Relaxed point defects in Ag2MgGeO4 (I-4)

Each is one defect in a periodic cell, named by the atoms that it adds and removes. Nearby atoms may have rearranged, and its site needn't be the most stable one. Unless it was free, the lattice is the bulk crystal's, which may come from another functional.

One interstitial Li atom (Ag16Ge8LiMg8O32, charge +1), relaxed in r2SCAN:
65
Lattice="-10.1082 0 0 0 -10.1082 0 -5.0541 -5.0541 8.5989" pbc="T T T"
Mg -7.472 -7.596 0.012
Mg -2.54 -7.624 0.024
Mg -2.634 -2.533 0.007
Ag -5.051 -10.113 0.061
Ag -10.112 -10.116 0.187
O -1.697 -6.254 1.112
O -6.597 -6.185 1.078
O -8.401 -3.864 1.089
O -3.509 -3.939 1.077
O -8.323 -8.9 1.181
O -3.377 -8.933 1.182
O -6.73 -1.196 1.165
O -1.786 -1.231 1.182
Li -5.05 -5.062 1.698
Ag -10.126 -7.646 2.018
Ag -10.088 -2.489 1.982
Ge -7.595 -5.083 2.077
Ge -2.509 -5.029 2.088
Ge -7.566 -10.133 2.204
Ge -2.542 -10.113 2.213
Ag -5.092 -7.773 2.291
Ag -5.019 -2.347 2.279
O -3.812 -5.819 3.044
O -6.296 -4.298 3.04
O -8.767 -5.925 3.082
O -11.458 -4.177 3.098
O -8.76 -10.991 3.189
O -11.455 -9.258 3.2
O -3.697 -10.908 3.3
O -6.41 -9.344 3.296
Ag -2.653 -7.545 4.224
Mg -10.108 -5.055 4.185
Ag -7.448 -2.573 4.228
Mg -10.099 -10.119 4.282
Ag -7.564 -7.519 4.321
Mg -5.051 -10.121 4.433
Mg -5.054 -5.058 4.366
Ag -12.649 -2.594 4.386
O -10.979 -6.371 5.309
O -9.226 -3.754 5.32
O -10.903 -11.492 5.402
O -9.289 -8.733 5.385
O -5.865 -6.417 5.448
O -5.907 -11.462 5.55
O -4.202 -8.767 5.536
O -4.252 -3.707 5.462
Ge -10.084 -12.739 6.376
Ag -12.67 -10.207 6.361
Ag -7.56 -10.037 6.354
Ge -10.118 -7.496 6.363
Ag -12.643 -5.088 6.396
Ag -7.565 -5.04 6.389
Ge -5.061 -12.67 6.546
Ge -5.053 -7.562 6.531
O -11.286 -13.541 7.401
O -8.928 -11.905 7.45
O -11.288 -8.335 7.418
O -8.934 -6.692 7.405
O -6.238 -13.538 7.54
O -6.266 -8.376 7.536
O -13.983 -6.693 7.527
O -13.957 -11.854 7.554
Ag -10.112 -10.117 7.776
Ag -5.063 -10.108 8.516
Mg -12.613 -7.554 8.595
